Relaxed structures from a DFT study of a regular In-O bond near the interface of amorphous Al2O3 on amorphous InGaZnO4

They can include metastable forms and reference structures, such as a clean host or a free molecule. Learned potentials proposed many of the starting structures, and made any amorphous part.

A reaction's end (Al52Ga20H3In20NO158Zn20), relaxed in r2SCAN:
274
Lattice="11 0 0 0 11 0 0 0 25.6374" pbc="T T T"
O 7.59 9.484 0.228
O 0.296 9.925 0.246
Ga 8.306 3.761 0.321
In 2.58 3.954 0.493
Zn 6.963 0.256 0.688
Zn 3.57 0.545 0.693
O 5.719 7.184 0.656
Ga 5.703 5.3 1.083
O 8.979 5.337 1.097
In 3.591 7.515 1.081
O 1.406 7.727 1.137
In 9.429 9.099 1.056
O 5.864 3.234 1.176
In 10.962 6.152 1.179
O 3.848 5.389 1.313
O 3.098 2.213 1.637
O 9.094 2.669 1.609
Zn 10.995 2.901 1.648
O 3.364 9.807 1.585
O 0.418 0.98 1.749
Zn 1.488 9.652 1.846
O 0.942 4.476 2.179
O 5.83 0.289 2.344
O 9.659 7.55 2.532
O 8.807 10.61 2.462
Ga 5.811 2.12 2.574
O 6.404 5.554 2.867
Zn 8.457 5.825 2.957
Ga 10.379 0.31 3.096
O 4.314 7.696 3.088
Ga 2.853 2.033 3.432
Zn 8.862 2.881 3.512
O 0.411 9.735 3.489
In 4.29 9.881 3.481
O 1.065 6.719 3.696
O 7.175 2.087 3.816
O 4.605 2.688 3.884
Zn 4.998 4.699 3.981
Ga 1.346 4.876 3.969
Ga 10.75 7.986 3.968
O 2.912 0.36 4.126
In 7.393 10.921 4.132
O 9.363 4.555 4.255
Zn 2.883 7.126 4.271
In 6.051 7.328 4.291
O 1.638 3.008 4.357
O 10.108 1.47 4.495
O 6.04 9.391 4.454
O 3.212 5.194 4.562
O 7.952 6.917 4.984
Zn 1.615 10.202 5.024
O 2.976 8.848 5.112
Ga 5.715 2.417 5.502
O 6.18 4.224 5.53
O 8.782 10.063 5.48
Zn 0.111 2.953 5.649
O 10.691 8.137 5.764
O 6.589 0.886 5.926
O 0.847 4.902 5.886
In 8.27 5.013 5.946
O 5.075 6.827 6.122
In 2.788 4.049 6.371
In 9.766 0.534 6.513
O 4.122 2.327 6.559
In 8.703 8.259 6.621
Zn 0.297 6.531 6.724
O 0.837 10.759 6.717
In 3.904 8.311 6.919
O 9.72 2.608 7.032
Zn 2.72 0.928 7.097
O 1.482 2.519 7.156
O 9.407 6.307 7.343
O 4.138 10.414 7.299
Zn 5.648 5.4 7.379
O 1.788 7.663 7.561
In 6.346 10.839 7.671
O 7.43 4.476 7.792
O 7.015 8.818 7.779
Ga 0.824 9.261 7.835
O 3.997 4.512 8.016
O 8.424 0.403 8.174
In 8.085 2.599 8.481
Ga 4.399 2.711 8.516
O 10.116 8.956 8.493
O 6.061 1.883 8.572
In 0.27 3.016 8.791
Zn 8.54 5.609 8.997
O 4.189 8.332 9.038
O 3.286 1.196 9.118
Ga 3.849 10.244 9.202
O 5.968 6.118 9.287
O 1.95 9.763 9.288
Zn 2.293 7.526 9.52
O 9.525 3.95 9.554
In 6.288 8.169 9.636
O 10.838 1.147 9.67
O 5.657 10.427 9.814
O 1.743 3.82 10.002
Zn 1.54 0.447 10.124
Ga 10.138 7.868 10.07
In 9.237 10.88 10.054
O 0.55 6.736 10.213
O 8.386 7.154 10.238
O 4.611 3.394 10.357
Ga 4.755 5.266 10.367
Zn 6.096 1.357 10.528
O 8.014 1.802 10.5
O 3.245 6.375 10.757
Ga 2.951 2.933 11.141
O 10.418 9.305 11.187
In 9.225 3.083 11.531
In 1.28 5.268 11.575
O 2.23 1.331 11.672
H 7.511 9.659 11.71
O 3.351 9.33 11.843
N 8.226 10.358 11.892
O 5.469 5.927 12.034
Zn 7.548 6.336 11.964
Ga 4.222 7.502 11.975
O 5.883 8.493 11.959
O 5.238 1.214 12.239
H 7.728 0.132 12.326
O 0.006 3.621 12.262
O 8.158 4.604 12.428
Zn 4.933 10.335 12.387
H 9.828 0.335 12.52
O 2.898 4.151 12.508
O 10.211 1.169 12.82
Ga 9.697 9.049 12.909
Ga 1.115 1.275 13.09
O 8.297 7.764 13.211
Ga 2.238 9.069 13.329
Zn 4.365 4.892 13.436
O 3.268 7.306 13.507
O 0.511 8.293 13.48
O 0.628 5.58 13.613
Ga 5.926 2.026 13.704
O 7.787 2.14 13.782
Ga 6.681 8.442 13.79
O 1.561 10.742 13.943
O 5.896 3.83 14.006
Al 0.073 3.98 14.051
Al 7.768 4.042 14.055
O 6.184 10.182 14.094
O 1.007 2.51 14.367
O 9.537 10.016 14.511
Al 0.639 6.957 14.625
O 9.456 3.748 14.843
In 9.277 1.122 14.919
O 7.488 5.558 15.049
O 3.11 9.199 15.108
O 5.751 7.599 15.235
Al 3.642 7.486 15.325
O 5.31 1.46 15.398
O 4.145 5.681 15.355
O 10.201 7.194 15.598
O 1.971 6.753 15.733
Al 1.963 10.406 15.693
Al 6.155 10.929 15.691
Al 5.85 5.696 15.834
O 3.081 3.4 15.855
Al 9.859 8.962 15.895
Al 1.431 2.518 16.118
O 0.667 4.259 16.1
Al 2.458 5.048 16.098
Al 8.633 6.496 16.078
O 7.801 0.288 16.258
O 2.254 0.986 16.328
O 8.21 8.287 16.312
Al 4.604 2.768 16.446
O 0.445 9.655 16.392
O 10.556 1.872 16.51
Al 9.865 3.594 16.682
O 5.762 4.109 16.798
O 5.521 9.745 16.818
Al 6.55 8.245 16.936
O 8.093 2.781 17.236
O 8.947 5.132 17.201
O 3.963 7.639 17.304
O 6.713 6.414 17.355
Al 7.311 4.296 17.629
O 2.717 10.137 17.696
Al 7.892 1.137 17.812
O 2.529 5.203 17.871
Al 4.181 9.285 17.861
O 4.296 1.932 17.955
O 1.551 2.581 18.081
Al 0.955 9.569 18.112
Al 2.632 1.036 18.168
Al 2.741 6.865 18.355
O 10.329 3.511 18.519
O 1.383 7.934 18.577
O 6.478 0.526 18.672
Al 10.891 1.787 18.664
Al 1.17 4.302 18.671
O 6.779 8.511 18.718
O 10.223 9.096 18.678
O 0.883 0.212 18.845
O 9.326 0.812 18.782
O 0.133 5.741 18.929
Al 7.223 6.793 19.149
Al 9.471 5.039 19.24
O 7.484 4.723 19.336
O 8.956 6.822 19.347
Al 10.708 7.435 19.313
Al 5.112 1.501 19.499
O 4.56 9.329 19.642
Al 9.481 10.31 19.706
Al 6.386 9.963 19.81
O 3.338 0.865 19.908
O 3.47 6.734 19.967
O 5.962 6.382 20.337
O 1.898 4.239 20.367
O 0.458 1.924 20.465
O 5.998 2.791 20.467
O 7.988 10.192 20.544
Al 0.982 0.207 20.741
Al 6.169 4.617 20.787
Al 4.858 7.753 20.754
O 5.565 0.339 20.903
O 2.056 9.752 20.864
O 9.783 4.7 20.969
O 0.113 7.467 21.043
Al 3.756 10.444 20.974
Al 2.966 5.472 21.081
O 10.44 10.411 21.132
Al 1.316 2.996 21.5
O 6.218 8.761 21.47
O 4.399 4.571 21.641
Al 6.608 1.646 21.833
Al 0.075 5.773 21.842
Al 1.668 8.173 21.795
O 3.63 8.269 22.013
O 1.851 6.285 22.181
Al 7.597 9.61 22.163
O 8.273 2.336 22.264
O 7.197 4.858 22.304
Al 8.873 4.188 22.406
O 2.717 2.458 22.51
O 1.021 0.485 22.557
O 0.469 3.986 22.657
O 3.875 10.926 22.783
Al 4.165 3.373 22.925
Al 10.621 10.256 22.905
O 6.994 0.099 23.028
O 9.071 9.079 23.014
O 5.626 2.396 23.138
O 9.803 5.933 23.119
Al 2.49 0.864 23.329
O 0.78 8.869 23.294
O 5.037 6.444 23.59
Al 4.161 7.916 23.64
Al 6.59 5.763 23.712
Al 9.295 7.462 23.778
Al 5.358 10.831 23.761
Al 8.717 1.726 23.887
O 10.012 0.54 24.21
O 9.324 3.542 24.212
O 7.592 7.166 24.199
Al 0.106 3.954 24.346
O 5.377 9.124 24.262
O 4.077 3.487 24.69
O 2.844 8.049 24.77
O 2.164 0.55 24.988
Al 5.728 2.65 25.029
Al 1.062 8.401 25.026
O 6.707 4.61 25.096
O 5.209 0.818 25.241
O 7.514 1.955 25.191
O 1.005 5.169 25.222
O 10.282 7.673 25.242
Al 6.577 8.224 25.212
O 0.599 2.594 25.353
Al 0.459 0.76 25.52

A reaction's end (Al52Ga20H3In20NO158Zn20), relaxed in r2SCAN:
274
Lattice="11 0 0 0 11 0 0 0 25.6374" pbc="T T T"
O 7.579 9.48 0.212
O 0.287 9.92 0.222
Ga 8.296 3.741 0.282
In 2.562 3.946 0.467
O 5.701 7.181 0.637
Zn 6.958 0.246 0.709
Zn 3.558 0.542 0.683
Ga 5.681 5.292 1.045
O 8.966 5.329 1.034
In 9.418 9.106 1.032
In 10.944 6.152 1.149
In 3.576 7.515 1.071
O 1.394 7.724 1.126
O 5.834 3.229 1.16
O 3.829 5.383 1.294
O 3.06 2.207 1.626
O 9.065 2.669 1.6
Zn 10.966 2.9 1.623
O 3.328 9.822 1.593
O 0.38 0.976 1.723
Zn 1.454 9.654 1.836
O 0.906 4.48 2.15
O 5.787 0.282 2.347
O 8.744 10.614 2.442
O 9.607 7.548 2.499
Ga 5.757 2.113 2.551
O 6.38 5.566 2.828
Zn 8.418 5.826 2.872
Ga 10.32 0.322 3.059
O 4.268 7.715 3.073
Ga 2.796 2.028 3.418
Zn 8.807 2.892 3.493
O 0.342 9.738 3.456
In 4.224 9.899 3.498
O 1.011 6.742 3.666
O 7.12 2.09 3.804
O 4.551 2.681 3.855
Zn 4.952 4.697 3.918
Ga 1.292 4.902 3.93
Ga 10.683 7.99 3.943
In 7.333 10.933 4.136
O 2.827 0.367 4.152
O 9.336 4.589 4.183
Zn 2.833 7.138 4.244
In 6.006 7.335 4.241
O 1.596 3.036 4.333
O 10.062 1.489 4.45
O 3.168 5.211 4.494
O 5.984 9.4 4.459
O 7.905 6.954 4.949
Zn 1.502 10.186 5.024
O 2.89 8.853 5.099
Ga 5.687 2.429 5.463
O 6.128 4.237 5.461
O 8.73 10.119 5.503
Zn 0.044 3.005 5.594
O 10.62 8.174 5.737
O 0.804 4.95 5.853
In 8.271 5.047 5.882
O 6.571 0.917 5.956
O 5.019 6.863 6.067
In 2.745 4.048 6.277
In 9.666 0.645 6.491
O 4.067 2.312 6.491
In 8.613 8.276 6.552
Zn 0.248 6.577 6.711
O 0.752 10.772 6.726
O 9.598 2.719 6.912
In 3.837 8.322 6.889
Zn 2.659 0.916 7.023
O 1.435 2.535 7.081
Zn 5.58 5.43 7.302
O 9.366 6.39 7.341
O 4.101 10.422 7.28
O 1.686 7.711 7.601
O 7.373 4.602 7.671
In 6.309 10.918 7.749
O 7.059 8.923 7.83
O 3.94 4.509 7.926
Ga 0.791 9.327 7.902
O 8.378 0.603 8.24
Ga 4.293 2.705 8.423
In 7.939 2.753 8.442
O 5.944 1.878 8.611
In 0.271 3.072 8.709
O 10.108 9.068 8.694
O 3.221 1.204 9.049
Zn 8.471 5.602 8.974
O 4.119 8.317 8.979
O 5.883 6.177 9.202
Ga 3.809 10.229 9.169
O 9.592 3.98 9.433
O 1.913 9.793 9.362
O 10.958 1.153 9.489
Zn 2.262 7.59 9.563
In 6.253 8.187 9.627
O 5.577 10.335 9.872
In 9.467 10.809 9.877
O 1.668 3.929 9.984
Zn 1.624 0.563 10.131
Ga 9.998 7.877 10.215
O 7.258 3.444 10.339
O 4.397 3.473 10.293
Ga 4.735 5.319 10.317
O 8.308 7.089 10.257
O 0.508 6.902 10.373
Zn 5.886 2.237 10.711
O 3.224 6.405 10.766
H 7.377 0.794 10.967
Ga 2.796 3.045 11.164
N 8.341 0.94 11.256
In 9.026 3.138 11.389
O 9.939 9.327 11.419
In 1.211 5.327 11.581
O 2.271 1.39 11.723
O 3.408 9.317 11.83
O 5.469 5.889 12.001
Zn 7.511 6.242 11.993
Ga 4.249 7.496 11.983
O 5.925 8.466 11.965
Zn 5.114 10.36 11.968
O 10.91 3.518 12.125
H 8.355 0.615 12.215
O 5.349 1.24 12.227
O 2.833 4.229 12.545
O 8.398 4.698 12.63
H 10.296 0.071 12.658
O 10.399 0.964 13.007
Ga 1.249 1.299 13.22
Ga 9.841 8.745 13.183
O 8.291 7.7 13.261
Zn 4.404 4.831 13.436
Ga 2.389 9.079 13.375
O 3.329 7.303 13.532
O 0.639 8.214 13.485
O 0.529 5.527 13.617
Ga 6.027 1.939 13.76
Al 10.928 3.911 13.846
Ga 6.695 8.471 13.777
O 7.879 2.123 13.926
O 5.959 3.77 13.933
O 1.698 10.729 13.994
Al 7.829 4.012 14.138
O 6.376 10.23 14.085
O 1.024 2.634 14.401
O 9.55 9.873 14.614
Al 0.706 6.878 14.66
O 9.53 3.786 14.935
In 9.355 1.009 14.98
O 7.502 5.507 15.128
O 5.791 7.589 15.247
O 3.183 9.16 15.164
Al 3.719 7.45 15.349
O 5.376 1.411 15.442
O 4.203 5.642 15.361
O 10.261 7.177 15.612
O 2.037 6.685 15.739
Al 6.248 10.884 15.71
Al 2.052 10.378 15.754
O 3.123 3.363 15.88
Al 5.88 5.671 15.892
Al 8.702 6.436 16.083
Al 9.894 8.919 16.093
Al 1.444 2.521 16.175
Al 2.55 5.012 16.167
O 7.883 0.216 16.329
O 2.278 0.984 16.343
O 8.259 8.186 16.408
O 0.519 9.63 16.412
O 10.601 1.843 16.523
Al 4.639 2.712 16.472
O 0.758 4.243 16.473
Al 9.907 3.561 16.741
O 5.79 4.054 16.803
O 5.577 9.713 16.824
Al 6.578 8.194 16.964
O 8.116 2.746 17.261
O 8.962 5.104 17.251
O 4.004 7.627 17.322
O 6.665 6.373 17.417
Al 7.327 4.257 17.654
O 2.766 10.125 17.7
Al 7.924 1.112 17.854
O 2.662 5.196 17.929
Al 4.236 9.274 17.871
O 4.318 1.891 17.98
Al 1.012 9.544 18.132
Al 2.659 1.015 18.2
O 1.582 2.516 18.155
Al 2.798 6.86 18.393
Al 1.168 4.303 18.523
O 10.316 3.455 18.576
O 1.415 7.909 18.591
O 10.219 9.052 18.59
O 6.499 0.498 18.694
Al 10.922 1.76 18.73
O 6.799 8.484 18.745
O 9.361 0.774 18.808
O 0.905 0.164 18.875
O 0.13 5.724 18.87
Al 7.234 6.761 19.176
Al 9.487 5.01 19.25
Al 10.72 7.395 19.297
O 7.488 4.691 19.361
O 8.965 6.797 19.379
Al 5.125 1.46 19.522
O 4.588 9.308 19.654
Al 9.503 10.253 19.691
Al 6.41 9.935 19.829
O 3.365 0.818 19.934
O 3.494 6.745 20.009
O 1.863 4.255 20.329
O 5.978 6.361 20.369
O 0.458 1.869 20.514
O 5.998 2.764 20.472
O 8.017 10.159 20.55
Al 0.995 0.159 20.763
Al 6.169 4.59 20.788
Al 4.886 7.733 20.785
O 5.597 0.308 20.929
O 2.067 9.709 20.855
O 9.797 4.682 20.978
O 0.134 7.428 21.022
Al 3.767 10.386 21.001
Al 2.961 5.444 21.062
O 10.465 10.326 21.117
Al 1.322 3.008 21.461
O 6.242 8.744 21.492
O 4.394 4.54 21.628
Al 6.614 1.63 21.828
Al 0.097 5.745 21.844
Al 1.68 8.14 21.788
O 3.654 8.306 22.018
O 8.272 2.316 22.244
O 1.877 6.274 22.186
Al 7.616 9.6 22.175
O 7.197 4.831 22.305
Al 8.87 4.16 22.394
O 2.705 2.431 22.483
O 1.025 0.408 22.575
O 0.497 3.981 22.649
O 3.882 10.922 22.794
Al 4.153 3.34 22.906
Al 10.625 10.209 22.901
O 9.081 9.056 23.023
O 7.029 0.095 23.051
O 5.617 2.365 23.134
O 9.824 5.911 23.127
Al 2.486 0.849 23.323
O 0.776 8.817 23.284
O 5.038 6.45 23.561
Al 4.166 7.924 23.641
Al 6.584 5.754 23.694
Al 9.299 7.435 23.776
Al 5.372 10.836 23.763
Al 8.691 1.684 23.865
O 10.002 0.52 24.195
O 9.317 3.519 24.185
O 7.592 7.149 24.193
Al 0.093 3.957 24.325
O 5.382 9.126 24.259
O 4.06 3.469 24.67
O 2.848 8.054 24.768
O 2.156 0.558 24.985
Al 5.714 2.64 25.018
Al 1.06 8.387 25.017
O 6.682 4.597 25.076
O 7.505 1.953 25.183
O 1 5.17 25.202
O 10.275 7.665 25.241
Al 6.575 8.214 25.199
O 5.209 0.811 25.25
O 0.583 2.596 25.337
Al 0.445 0.758 25.494

A reaction's end (Al52Ga20H3In20NO158Zn20), relaxed in r2SCAN:
274
Lattice="11 0 0 0 11 0 0 0 25.6374" pbc="T T T"
O 7.596 9.486 0.234
O 0.293 9.922 0.246
Ga 8.298 3.745 0.328
In 2.578 3.949 0.501
Zn 6.942 0.249 0.687
Zn 3.573 0.54 0.688
O 5.723 7.181 0.652
Ga 5.704 5.298 1.087
O 8.985 5.321 1.086
In 3.596 7.516 1.08
O 1.409 7.722 1.129
In 9.431 9.1 1.076
O 5.877 3.226 1.184
In 10.965 6.145 1.167
O 3.849 5.389 1.312
O 3.099 2.204 1.636
O 9.071 2.655 1.629
O 3.366 9.801 1.582
Zn 10.974 2.889 1.654
O 0.404 0.97 1.758
Zn 1.491 9.649 1.842
O 0.937 4.461 2.169
O 5.815 0.285 2.332
O 9.666 7.529 2.526
O 8.816 10.576 2.525
Ga 5.82 2.105 2.58
O 6.413 5.55 2.869
Zn 8.463 5.8 2.947
Ga 10.39 0.302 3.133
O 4.342 7.699 3.084
Ga 2.868 2.021 3.433
Zn 8.865 2.845 3.542
O 0.423 9.718 3.486
In 4.312 9.884 3.473
O 1.086 6.705 3.676
O 7.165 2.057 3.85
O 4.617 2.68 3.889
Zn 5.017 4.691 3.991
Ga 1.348 4.862 3.958
Ga 10.766 7.963 3.955
O 2.923 0.35 4.136
O 9.354 4.541 4.247
In 7.439 10.918 4.221
O 1.646 2.995 4.348
Zn 2.905 7.113 4.253
In 6.076 7.333 4.296
O 10.101 1.453 4.535
O 3.221 5.181 4.547
O 6.062 9.4 4.456
O 7.968 6.918 5.003
Zn 1.617 10.177 5.02
O 2.987 8.833 5.098
Ga 5.74 2.401 5.509
O 6.19 4.213 5.545
Zn 0.117 2.91 5.641
O 8.809 10.096 5.601
O 10.707 8.122 5.744
O 0.846 4.887 5.868
O 6.642 0.906 6.016
In 8.292 5.007 5.954
O 5.08 6.803 6.109
In 2.79 4.039 6.345
O 4.126 2.315 6.541
In 9.788 0.53 6.692
Zn 0.32 6.525 6.707
In 8.735 8.249 6.65
O 0.872 10.747 6.726
In 3.921 8.301 6.899
Zn 2.726 0.899 7.056
O 9.726 2.633 7.055
O 1.497 2.523 7.154
O 9.44 6.282 7.342
O 4.157 10.397 7.293
Zn 5.649 5.366 7.363
O 1.802 7.641 7.557
O 7.448 4.485 7.804
O 7.014 8.814 7.763
Ga 0.843 9.24 7.833
In 6.41 10.862 7.774
O 3.981 4.494 8.022
O 8.455 0.448 8.371
In 8.086 2.619 8.52
Ga 4.348 2.69 8.487
O 10.145 8.903 8.454
O 6.035 1.923 8.626
In 0.283 3.092 8.77
Zn 8.583 5.606 9
O 4.165 8.288 9.019
O 3.282 1.177 9.081
Ga 3.842 10.206 9.177
O 5.927 6.082 9.272
O 1.945 9.748 9.306
O 10.912 1.161 9.516
Zn 2.26 7.541 9.528
O 9.545 3.964 9.598
In 6.261 8.125 9.579
O 5.616 10.373 9.815
O 1.729 3.897 10.015
Zn 1.601 0.5 10.057
Ga 10.06 7.958 10.074
O 8.336 7.166 10.208
Ga 4.697 5.261 10.342
O 0.505 6.865 10.32
In 9.345 0.211 10.434
O 4.552 3.376 10.389
Zn 5.97 1.766 10.613
O 7.924 1.966 10.588
O 3.204 6.379 10.766
H 6.822 10.485 10.967
Ga 2.86 2.978 11.198
O 10.175 9.372 11.279
N 7.674 10.432 11.546
In 9.241 3.138 11.623
In 1.247 5.344 11.61
O 2.178 1.352 11.667
O 3.344 9.332 11.827
H 7.778 9.466 11.84
Zn 7.508 6.377 11.935
O 5.44 5.897 12.008
Ga 4.209 7.484 11.978
O 5.839 8.456 12.011
O 5.21 1.238 12.28
O 0.046 3.665 12.282
H 7.559 0.009 12.375
Zn 4.897 10.352 12.389
O 8.163 4.683 12.457
O 10.079 1.073 12.555
O 2.856 4.197 12.552
Ga 0.899 1.23 12.968
O 8.292 7.891 13.129
Ga 9.91 8.943 13.052
Ga 2.277 9.086 13.327
Zn 4.357 4.903 13.437
O 3.271 7.319 13.524
O 0.583 8.231 13.488
Ga 5.918 2.053 13.737
O 0.609 5.597 13.662
O 7.774 2.186 13.762
Ga 6.655 8.449 13.799
O 1.491 10.73 13.883
O 5.892 3.863 14.033
Al 0.095 3.977 14.088
Al 7.765 4.083 14.064
O 6.204 10.208 14.086
O 0.903 2.409 14.343
O 9.527 9.987 14.517
In 9.329 1.121 14.749
Al 0.643 6.943 14.704
O 9.444 3.766 14.839
O 7.486 5.601 15.049
O 3.095 9.225 15.106
O 5.732 7.608 15.24
Al 3.646 7.501 15.338
O 5.327 1.466 15.418
O 4.137 5.686 15.362
O 10.182 7.242 15.624
Al 1.918 10.435 15.627
Al 6.188 10.939 15.695
O 3.074 3.379 15.818
Al 5.843 5.689 15.829
O 1.984 6.761 15.783
O 0.681 4.245 16.038
Al 9.816 9.008 15.987
Al 1.406 2.49 16.081
Al 2.469 5.03 16.09
Al 8.617 6.513 16.111
O 7.848 0.304 16.208
O 2.253 0.976 16.314
O 8.176 8.301 16.326
Al 4.596 2.769 16.445
O 0.443 9.676 16.379
O 10.531 1.861 16.491
Al 9.819 3.56 16.673
O 5.751 4.113 16.802
O 5.523 9.758 16.811
Al 6.515 8.239 16.944
O 8.08 2.794 17.24
O 8.941 5.129 17.2
O 3.976 7.655 17.303
O 6.709 6.41 17.355
Al 7.296 4.303 17.64
O 2.723 10.151 17.722
Al 7.912 1.134 17.773
O 2.533 5.188 17.863
Al 4.184 9.305 17.864
O 4.288 1.939 17.952
O 1.544 2.576 18.058
Al 0.975 9.579 18.094
Al 2.631 1.037 18.16
Al 2.738 6.862 18.335
O 10.328 3.51 18.503
O 6.489 0.532 18.644
Al 10.888 1.785 18.649
O 1.381 7.938 18.554
O 10.21 9.097 18.619
Al 1.171 4.292 18.668
O 6.762 8.506 18.72
O 0.875 0.211 18.84
O 9.325 0.811 18.772
O 0.137 5.74 18.905
Al 9.474 5.042 19.224
Al 7.221 6.792 19.156
O 7.481 4.739 19.341
O 8.959 6.83 19.322
Al 10.713 7.437 19.288
Al 5.121 1.51 19.486
O 4.561 9.339 19.643
Al 9.486 10.306 19.685
Al 6.388 9.97 19.802
O 3.337 0.88 19.906
O 3.464 6.736 19.951
O 5.957 6.387 20.342
O 1.893 4.237 20.362
O 0.456 1.926 20.454
O 6 2.8 20.459
O 7.994 10.18 20.528
Al 0.982 0.208 20.731
Al 4.853 7.76 20.749
Al 6.164 4.622 20.795
O 5.574 0.35 20.885
O 2.063 9.755 20.857
O 9.782 4.71 20.954
O 0.117 7.473 21.018
Al 3.757 10.46 20.963
Al 2.962 5.475 21.071
O 10.446 10.396 21.113
Al 1.31 2.995 21.497
O 6.213 8.77 21.467
O 4.393 4.573 21.639
Al 6.61 1.657 21.827
Al 0.07 5.781 21.831
Al 1.67 8.175 21.787
O 3.626 8.256 22.011
O 1.842 6.282 22.17
Al 7.598 9.612 22.153
O 8.277 2.34 22.257
O 7.2 4.86 22.305
Al 8.881 4.194 22.401
O 1.018 0.484 22.546
O 2.71 2.462 22.514
O 0.449 3.979 22.651
O 3.876 10.931 22.771
Al 4.159 3.377 22.928
Al 10.62 10.254 22.894
O 6.993 0.102 23.014
O 9.07 9.08 23.005
O 5.625 2.405 23.131
O 9.798 5.941 23.104
Al 2.486 0.862 23.325
O 0.778 8.867 23.286
O 5.038 6.44 23.589
Al 4.163 7.912 23.638
Al 6.591 5.761 23.717
Al 9.293 7.466 23.778
Al 5.36 10.83 23.752
Al 8.719 1.729 23.881
O 10.012 0.538 24.2
O 9.321 3.543 24.211
O 7.593 7.167 24.201
Al 0.105 3.943 24.345
O 5.381 9.124 24.258
O 4.074 3.483 24.694
O 2.846 8.052 24.765
O 2.16 0.545 24.984
Al 5.728 2.652 25.028
Al 1.061 8.4 25.021
O 6.701 4.604 25.097
O 5.207 0.818 25.229
O 7.514 1.951 25.186
O 1.01 5.16 25.213
O 10.281 7.673 25.24
Al 6.581 8.226 25.214
O 0.587 2.585 25.36
Al 0.455 0.753 25.524
